Relaxed structures: P31c Si3N4(10-10) on P4/nmm AgLaOS(001)

3 cells of Si3N4(10-10) on 8 of AgLaOS(001), with [1-210] along [100]; the film is strained by +4.7% and −3.8% in the plane and −0.3% along its normal. The learned potential PET-MAD placed the film on the substrate, for up to three pairs of terminations. DFT then relaxed up to 6 Å on each side of the interface, with the rest of the substrate held and the rest of the film rigid, and the same atoms of each slab alone.

The interface (32 Ag, 32 La, 144 N, 32 O, 32 S and 108 Si atoms), relaxed in r2SCAN+rVV10:
380
Lattice="8.1043 0 0 0 16.2085 0 0 0 53.76" pbc="T T F"
Ag 0.002 4.048 7.357
Ag 4.054 4.048 7.357
Ag 0.002 8.1 7.357
Ag 4.054 8.1 7.357
Ag 0.002 12.152 7.357
Ag 4.054 12.152 7.357
Ag 0.002 16.204 7.357
Ag 4.054 16.204 7.357
S 4.042 2.021 8.56
S 8.094 2.021 8.56
S 4.042 6.073 8.56
S 8.094 6.073 8.56
S 4.042 10.125 8.56
S 8.094 10.125 8.56
S 4.042 14.177 8.56
S 8.094 14.177 8.56
La 2.024 -0.001 10.21
La 6.076 -0.001 10.21
La 2.024 4.052 10.21
La 6.076 4.052 10.21
La 2.024 8.104 10.21
La 6.076 8.104 10.21
La 2.024 12.156 10.21
La 6.076 12.156 10.21
O 4.051 -0.001 11.4
O 8.103 -0.001 11.4
O 2.026 2.026 11.426
O 6.078 2.026 11.426
O 4.051 4.051 11.4
O 8.103 4.051 11.4
O 2.026 6.078 11.426
O 6.078 6.078 11.426
O 4.051 8.103 11.4
O 8.103 8.103 11.4
O 2.026 10.13 11.426
O 6.078 10.13 11.426
O 4.051 12.155 11.4
O 8.103 12.155 11.4
O 2.026 14.182 11.426
O 6.078 14.182 11.426
La 0 2.026 12.655
La 4.052 2.026 12.655
La 0 6.078 12.655
La 4.052 6.078 12.655
La 0 10.13 12.655
La 4.052 10.13 12.655
La 0 14.182 12.655
La 4.052 14.182 12.655
S 2.026 0 14.191
S 6.078 0 14.191
S 2.026 4.052 14.191
S 6.078 4.052 14.191
S 2.026 8.104 14.191
S 6.078 8.104 14.191
S 2.026 12.156 14.191
S 6.078 12.156 14.191
Ag 0 0 15.929
Ag 4.052 0 15.929
Ag 2.026 2.026 15.929
Ag 6.078 2.026 15.929
Ag 0 4.052 15.929
Ag 4.052 4.052 15.929
Ag 2.026 6.078 15.929
Ag 6.078 6.078 15.929
Ag 0 8.104 15.929
Ag 4.052 8.104 15.929
Ag 2.026 10.13 15.929
Ag 6.078 10.13 15.929
Ag 0 12.156 15.929
Ag 4.052 12.156 15.929
Ag 2.026 14.182 15.929
Ag 6.078 14.182 15.929
S 0 2.026 17.667
S 4.052 2.026 17.667
S 0 6.078 17.667
S 4.052 6.078 17.667
S 0 10.13 17.667
S 4.052 10.13 17.667
S 0 14.182 17.667
S 4.052 14.182 17.667
La 2.026 0 19.202
La 6.078 0 19.202
La 2.026 4.052 19.202
La 6.078 4.052 19.202
La 2.026 8.104 19.202
La 6.078 8.104 19.202
La 2.026 12.156 19.202
La 6.078 12.156 19.202
O 0.005 16.204 20.336
O 2.046 2.03 20.423
O 6.069 2.018 20.403
O 4.043 4.054 20.395
O 8.101 4.063 20.386
O 2.019 6.093 20.432
O 6.07 6.096 20.407
O 0.003 8.109 20.394
O 4.046 8.119 20.419
O 2.027 10.154 20.424
O 6.066 10.178 20.444
O 2.039 14.172 20.438
O 4.06 16.203 20.411
O 8.099 12.171 20.495
O 6.066 14.163 20.458
O 4.051 12.179 20.551
La 0.009 2.036 21.592
La 0.008 14.254 21.619
La 4.072 2.053 21.682
La 4.042 6.08 21.651
La 8.083 6.08 21.68
La 0.009 10.085 21.695
La 4.027 10.093 21.728
La 4.043 14.262 21.68
S 6.062 4.052 23.049
S 6.102 8.137 23.021
S 1.994 16.136 23.072
S 6.143 16.145 23.064
S 1.994 4.165 23.247
S 2.007 8.32 23.23
S 1.841 11.747 23.743
Ag 1.806 1.88 24.364
Ag 6.581 1.99 24.361
Ag 1.751 14.083 24.398
Ag 1.887 6.199 24.541
S 5.725 11.266 24.616
Ag 4.982 5.208 24.763
Ag 6.834 14.825 24.866
Ag 6.561 9.195 25.174
Ag 1.867 9.892 25.327
N 4.582 1.522 26.133
N 4.675 13.476 26.105
N 4.415 6.643 26.193
N 1.795 8.009 26.311
N 7.415 13.356 26.277
N 1.966 2.679 26.352
N 7.25 2.42 26.508
N 7.105 7.679 26.507
Si 5.992 12.458 26.479
N 1.952 14.557 26.758
Si 6.013 1.468 26.953
Si 3.422 2.308 26.953
Si 5.854 6.752 26.985
Si 3.011 7.071 27.002
Si 3.481 13.864 27.09
Si 0.604 2.549 27.335
Si 0.44 7.9 27.362
Si 0.533 13.522 27.365
Si 1.578 10.61 27.864
Si 1.68 5.357 28.09
Si 1.562 15.822 28.075
N 5.908 11.679 28.182
N 0.679 1.08 28.345
N 0.646 12.014 28.284
N 5.949 0.629 28.442
N 0.709 3.904 28.405
N 0.557 9.299 28.375
N 5.897 6.027 28.521
N 0.538 6.586 28.502
N 3.684 2.343 28.645
N 3.597 7.666 28.588
N 3.545 13.18 28.648
N 0.385 14.706 28.585
N 3.121 10.465 28.754
N 3.132 15.833 28.895
Si 4.35 11.694 29.018
N 3.11 5.053 29.075
Si 4.36 0.836 29.179
Si 4.32 6.246 29.264
Si 7.311 11.746 29.325
Si 7.398 0.867 29.436
Si 7.308 6.325 29.533
Si 3.233 8.967 29.672
Si 3.259 3.534 29.822
Si 3.237 14.351 29.843
Si 0.277 3.618 30.059
Si 0.232 9.049 30.064
Si 0.179 14.389 30.207
N 7.156 2.392 30.282
N 7.109 7.838 30.366
N 7.1 13.166 30.358
N 7.625 10.541 30.595
N 7.655 5.08 30.665
N 1.836 8.758 30.713
N 4.729 11.875 30.73
N 7.63 15.912 30.689
N 4.746 1.088 30.831
N 1.839 3.245 30.765
N 4.542 9.194 30.836
N 1.814 14.098 30.772
N 4.59 3.771 30.919
N 4.737 6.517 30.89
N 4.56 14.579 30.922
Si 5.679 2.49 31.239
Si 5.625 13.263 31.244
Si 5.627 7.935 31.26
Si 4.528 10.594 31.847
Si 4.542 5.18 31.914
Si 4.543 15.996 31.909
Si 2.067 3.634 32.424
Si 7.593 5.225 32.381
Si 2.067 9.037 32.424
Si 7.593 10.628 32.381
Si 2.067 14.44 32.424
Si 7.593 16.031 32.381
N 2.945 5.124 32.644
N 2.945 10.527 32.644
N 2.945 15.93 32.644
N 0.389 3.851 32.936
N 0.389 9.254 32.936
N 0.389 14.657 32.936
N 0.388 1.149 32.993
N 5.932 2.522 32.965
N 5.931 5.22 32.964
N 0.388 6.552 32.993
N 5.932 7.925 32.965
N 5.931 10.623 32.964
N 0.388 11.955 32.993
N 5.932 13.327 32.965
N 5.931 16.026 32.964
N 2.946 2.422 33.287
N 2.946 7.825 33.287
N 2.946 13.228 33.287
Si 2.066 0.934 33.507
Si 7.593 2.525 33.549
Si 2.066 6.337 33.507
Si 7.593 7.927 33.549
Si 2.066 11.739 33.507
Si 7.593 13.33 33.549
Si 4.536 2.513 34.045
Si 4.536 7.916 34.045
Si 4.536 13.319 34.045
Si 5.629 5.224 34.68
Si 5.629 10.627 34.68
Si 5.629 16.03 34.68
N 4.574 1.124 35.059
N 4.691 3.841 35.101
N 4.574 6.527 35.059
N 4.691 9.244 35.101
N 4.574 11.929 35.059
N 4.691 14.647 35.101
N 1.859 0.582 35.188
N 1.859 5.985 35.188
N 1.859 11.387 35.188
N 7.681 2.382 35.27
N 7.681 7.785 35.27
N 7.681 13.188 35.27
N 7.123 5.102 35.584
N 7.123 10.505 35.584
N 7.123 15.907 35.584
Si 0.26 0.891 35.834
Si 0.26 6.293 35.834
Si 0.26 11.696 35.834
Si 3.257 0.891 36.181
Si 3.257 6.294 36.181
Si 3.257 11.697 36.181
Si 7.308 3.593 36.434
Si 7.308 8.995 36.434
Si 7.308 14.398 36.434
Si 4.311 3.591 36.778
Si 4.311 8.994 36.778
Si 4.311 14.397 36.778
N 3.069 2.402 37.028
N 3.069 7.805 37.028
N 3.069 13.207 37.028
N 3.631 5.084 37.345
N 3.631 10.487 37.345
N 3.631 15.89 37.345
N 5.91 3.281 37.427
N 5.91 8.684 37.427
N 5.91 14.087 37.427
N 0.641 1.138 37.511
N 0.641 6.541 37.511
N 0.641 11.944 37.511
N 0.523 3.824 37.554
N 0.523 9.227 37.554
N 0.523 14.63 37.554
Si 1.576 2.521 37.933
Si 1.576 7.924 37.933
Si 1.576 13.327 37.933
Si 0.483 5.214 38.569
Si 0.483 10.616 38.569
Si 0.483 16.019 38.569
Si 6.119 3.634 39.108
Si 3.541 5.225 39.065
Si 6.119 9.037 39.108
Si 3.541 10.628 39.065
Si 6.119 14.44 39.108
Si 3.541 16.031 39.065
N 6.997 5.124 39.328
N 6.997 10.527 39.328
N 6.997 15.93 39.328
N 1.88 2.522 39.649
N 4.441 3.851 39.62
N 1.879 5.22 39.648
N 1.88 7.925 39.649
N 4.441 9.254 39.62
N 1.879 10.623 39.648
N 1.88 13.327 39.649
N 4.441 14.657 39.62
N 1.879 16.026 39.648
N 4.44 1.149 39.677
N 4.44 6.552 39.677
N 4.44 11.955 39.677
N 6.998 2.422 39.972
N 6.998 7.825 39.972
N 6.998 13.228 39.972
Si 6.118 0.934 40.192
Si 3.541 2.525 40.233
Si 6.118 6.337 40.192
Si 3.541 7.927 40.233
Si 6.118 11.739 40.192
Si 3.541 13.33 40.233
Si 0.484 2.513 40.729
Si 0.484 7.916 40.729
Si 0.484 13.319 40.729
Si 1.577 5.212 41.35
Si 1.577 10.614 41.35
Si 1.577 16.017 41.35
N 0.518 1.105 41.725
N 0.518 6.508 41.725
N 0.518 11.911 41.725
N 0.667 3.818 41.799
N 0.667 9.221 41.799
N 0.667 14.624 41.799
N 5.894 0.594 41.874
N 5.894 5.997 41.874
N 5.894 11.4 41.874
N 3.606 2.397 41.962
N 3.606 7.8 41.962
N 3.606 13.202 41.962
N 3.059 5.095 42.243
N 3.059 10.497 42.243
N 3.059 15.9 42.243
Si 4.271 0.879 42.496
Si 4.271 6.282 42.496
Si 4.271 11.684 42.496
Si 7.325 0.84 42.848
Si 7.325 6.243 42.848
Si 7.325 11.646 42.848
Si 3.255 3.624 43.152
Si 3.255 9.027 43.152
Si 3.255 14.429 43.152
Si 0.325 3.6 43.483
Si 0.325 9.003 43.483
Si 0.325 14.406 43.483
N 7.173 2.385 43.704
N 7.173 7.787 43.704
N 7.173 13.19 43.704
N 7.728 5.077 44.011
N 7.728 10.479 44.011
N 7.728 15.882 44.011
N 4.688 3.929 44.141
N 4.688 9.332 44.141
N 4.688 14.734 44.141
N 4.63 1.189 44.15
Si 5.581 2.552 44.192
N 1.889 3.357 44.189
N 4.63 6.592 44.15
Si 5.581 7.955 44.192
N 1.889 8.76 44.189
N 4.63 11.995 44.15
Si 5.581 13.358 44.192
N 1.889 14.162 44.189
Si 4.616 5.298 45.375
Si 4.616 10.701 45.375
Si 4.616 16.104 45.375
Si 1.925 4.183 45.755
Si 7.425 5.012 45.753
Si 1.925 9.585 45.755
Si 7.425 10.414 45.753
Si 1.925 14.988 45.755
Si 7.425 15.817 45.753
N 3.16 5.132 46.115
N 3.16 10.534 46.115
N 3.16 15.937 46.115
N 5.991 0.105 46.271
N 5.991 5.508 46.271
N 5.991 10.911 46.271
N 0.449 4.091 46.46
N 0.449 9.494 46.46
N 0.449 14.897 46.46

The strained slab of P31c Si3N4(10-10) alone (144 N and 108 Si atoms), relaxed in r2SCAN+rVV10:
252
Lattice="8.1043 0 0 0 16.2085 0 0 0 33.6" pbc="T T F"
N 4.474 2.104 6.622
N 4.474 7.507 6.622
N 4.474 12.91 6.622
N 7.317 2.508 6.826
N 7.317 7.911 6.826
N 7.316 13.314 6.827
N 1.943 3.696 7.25
Si 5.951 1.815 7.329
Si 5.952 7.218 7.329
N 1.944 9.099 7.25
Si 5.951 12.621 7.329
N 1.943 14.503 7.25
Si 3.382 2.863 7.533
Si 3.382 8.266 7.534
Si 3.382 13.669 7.534
Si 0.504 2.705 7.83
Si 0.504 8.108 7.83
Si 0.503 13.511 7.83
Si 1.559 5.025 8.518
Si 1.559 10.428 8.518
Si 1.559 15.831 8.518
N 0.694 1.145 8.737
N 0.695 6.548 8.736
N 0.694 11.951 8.737
N 5.891 0.886 8.832
N 5.891 6.289 8.832
N 5.89 11.692 8.832
N 0.36 3.925 9.052
N 0.36 9.328 9.052
N 0.36 14.732 9.052
N 3.57 2.458 9.183
N 3.57 7.861 9.183
N 3.57 13.264 9.183
N 3.106 5.124 9.38
N 3.105 10.527 9.38
N 3.106 15.93 9.38
Si 4.308 0.966 9.629
Si 4.308 6.368 9.63
Si 4.308 11.771 9.63
Si 7.361 0.957 9.868
Si 7.362 6.36 9.868
Si 7.361 11.763 9.868
Si 3.232 3.664 10.339
Si 3.232 9.067 10.339
Si 3.232 14.47 10.339
Si 0.17 3.67 10.692
Si 0.169 9.073 10.692
Si 0.169 14.476 10.692
N 7.119 2.412 10.872
N 7.119 7.814 10.872
N 7.118 13.217 10.872
N 7.602 5.194 11.165
N 7.601 10.596 11.165
N 7.601 15.999 11.166
N 4.7 1.166 11.307
N 1.806 3.405 11.279
N 4.7 6.569 11.307
N 1.806 8.808 11.279
N 4.7 11.972 11.307
N 1.806 14.211 11.279
N 4.558 3.864 11.428
N 4.558 9.267 11.428
N 4.558 14.669 11.427
Si 5.627 2.549 11.759
Si 5.627 7.952 11.759
Si 5.627 13.354 11.759
Si 4.523 5.283 12.407
Si 4.523 10.686 12.408
Si 4.523 16.089 12.407
Si 2.046 3.74 12.94
Si 7.573 5.331 12.898
Si 2.046 9.143 12.94
Si 7.573 10.733 12.898
Si 2.046 14.545 12.94
Si 7.573 16.136 12.898
N 2.924 5.23 13.161
N 2.924 10.633 13.161
N 2.924 16.036 13.161
N 0.368 1.255 13.51
N 5.911 2.627 13.482
N 0.368 3.957 13.453
N 5.911 5.326 13.481
N 0.368 6.658 13.51
N 5.911 8.03 13.482
N 0.368 9.36 13.453
N 5.911 10.728 13.481
N 0.368 12.061 13.51
N 5.911 13.433 13.482
N 0.368 14.762 13.453
N 5.911 16.131 13.481
N 2.925 2.528 13.804
N 2.925 7.931 13.804
N 2.925 13.334 13.804
Si 2.046 1.039 14.024
Si 2.046 6.442 14.024
Si 2.046 11.845 14.024
Si 7.573 2.63 14.066
Si 7.573 8.033 14.066
Si 7.573 13.436 14.066
Si 4.516 2.619 14.562
Si 4.516 8.022 14.562
Si 4.516 13.425 14.562
Si 5.608 5.33 15.197
Si 5.608 10.732 15.197
Si 5.608 16.135 15.197
N 4.554 1.229 15.576
N 4.671 3.947 15.617
N 4.554 6.632 15.576
N 4.671 9.35 15.617
N 4.554 12.035 15.576
N 4.671 14.753 15.617
N 1.838 0.687 15.705
N 1.838 6.09 15.705
N 1.838 11.493 15.705
N 7.661 2.488 15.787
N 7.661 7.891 15.787
N 7.661 13.294 15.787
N 7.103 5.207 16.101
N 7.103 10.61 16.101
N 7.103 16.013 16.101
Si 0.239 0.996 16.351
Si 0.239 6.399 16.351
Si 0.239 11.802 16.351
Si 3.237 0.997 16.698
Si 3.237 6.399 16.698
Si 3.237 11.802 16.698
Si 7.287 3.698 16.95
Si 7.287 9.101 16.95
Si 7.287 14.504 16.95
Si 4.291 3.697 17.295
Si 4.291 9.1 17.295
Si 4.291 14.503 17.295
N 3.049 2.507 17.545
N 3.049 7.91 17.545
N 3.049 13.313 17.545
N 5.889 3.387 17.944
N 3.61 5.19 17.861
N 5.889 8.79 17.944
N 3.61 10.592 17.861
N 5.889 14.193 17.944
N 3.61 15.995 17.861
N 0.62 1.244 18.028
N 0.62 6.647 18.028
N 0.62 12.05 18.028
N 0.502 3.929 18.071
N 0.502 9.332 18.071
N 0.502 14.735 18.071
Si 1.556 2.627 18.45
Si 1.556 8.03 18.45
Si 1.556 13.433 18.45
Si 0.462 5.319 19.086
Si 0.462 10.722 19.086
Si 0.462 16.125 19.086
Si 6.098 3.74 19.625
Si 3.521 5.331 19.582
Si 6.098 9.143 19.625
Si 3.521 10.733 19.582
Si 6.098 14.545 19.625
Si 3.521 16.136 19.582
N 6.976 5.23 19.845
N 6.976 10.633 19.845
N 6.976 16.036 19.845
N 4.42 3.957 20.137
N 4.42 9.36 20.137
N 4.42 14.762 20.137
N 4.42 1.255 20.194
N 1.859 2.627 20.166
N 1.859 5.326 20.165
N 4.42 6.658 20.194
N 1.859 8.03 20.166
N 1.859 10.728 20.165
N 4.42 12.061 20.194
N 1.859 13.433 20.166
N 1.859 16.131 20.165
N 6.977 2.528 20.488
N 6.977 7.931 20.488
N 6.977 13.334 20.488
Si 6.098 1.039 20.708
Si 3.521 2.63 20.75
Si 6.098 6.442 20.708
Si 3.521 8.033 20.75
Si 6.098 11.845 20.708
Si 3.521 13.436 20.75
Si 0.463 2.619 21.246
Si 0.463 8.022 21.246
Si 0.463 13.425 21.246
Si 1.556 5.317 21.867
Si 1.556 10.72 21.867
Si 1.556 16.123 21.867
N 0.498 1.211 22.242
N 0.498 6.614 22.242
N 0.498 12.017 22.242
N 0.646 3.924 22.315
N 0.646 9.326 22.315
N 0.646 14.729 22.315
N 5.874 0.7 22.39
N 5.874 6.103 22.39
N 5.874 11.506 22.39
N 3.585 2.502 22.479
N 3.585 7.905 22.479
N 3.585 13.308 22.479
N 3.039 5.2 22.76
N 3.039 10.603 22.76
N 3.039 16.006 22.76
Si 4.251 0.984 23.013
Si 4.251 6.387 23.013
Si 4.251 11.79 23.013
Si 7.305 0.946 23.364
Si 7.305 6.348 23.364
Si 7.305 11.751 23.364
Si 3.235 3.729 23.669
Si 3.235 9.132 23.669
Si 3.235 14.535 23.669
Si 0.305 3.706 23.999
Si 0.305 9.109 23.999
Si 0.305 14.512 23.999
N 7.152 2.49 24.22
N 7.152 7.893 24.22
N 7.152 13.296 24.22
N 7.707 5.182 24.528
N 7.707 10.585 24.528
N 7.707 15.988 24.528
N 4.61 1.295 24.667
Si 5.561 2.658 24.709
N 1.868 3.462 24.706
N 4.668 4.034 24.658
N 4.61 6.698 24.667
Si 5.561 8.061 24.709
N 1.868 8.865 24.706
N 4.668 9.437 24.658
N 4.61 12.1 24.667
Si 5.561 13.463 24.709
N 1.868 14.268 24.706
N 4.668 14.84 24.658
Si 4.596 0.001 25.892
Si 4.596 5.404 25.892
Si 4.596 10.807 25.892
Si 1.905 4.288 26.272
Si 7.404 5.117 26.27
Si 1.905 9.691 26.272
Si 7.404 10.52 26.27
Si 1.905 15.094 26.272
Si 7.404 15.923 26.27
N 3.139 5.237 26.632
N 3.139 10.64 26.632
N 3.139 16.043 26.632
N 5.97 0.21 26.788
N 5.97 5.613 26.788
N 5.97 11.016 26.788
N 0.428 4.197 26.977
N 0.428 9.599 26.977
N 0.428 15.002 26.977
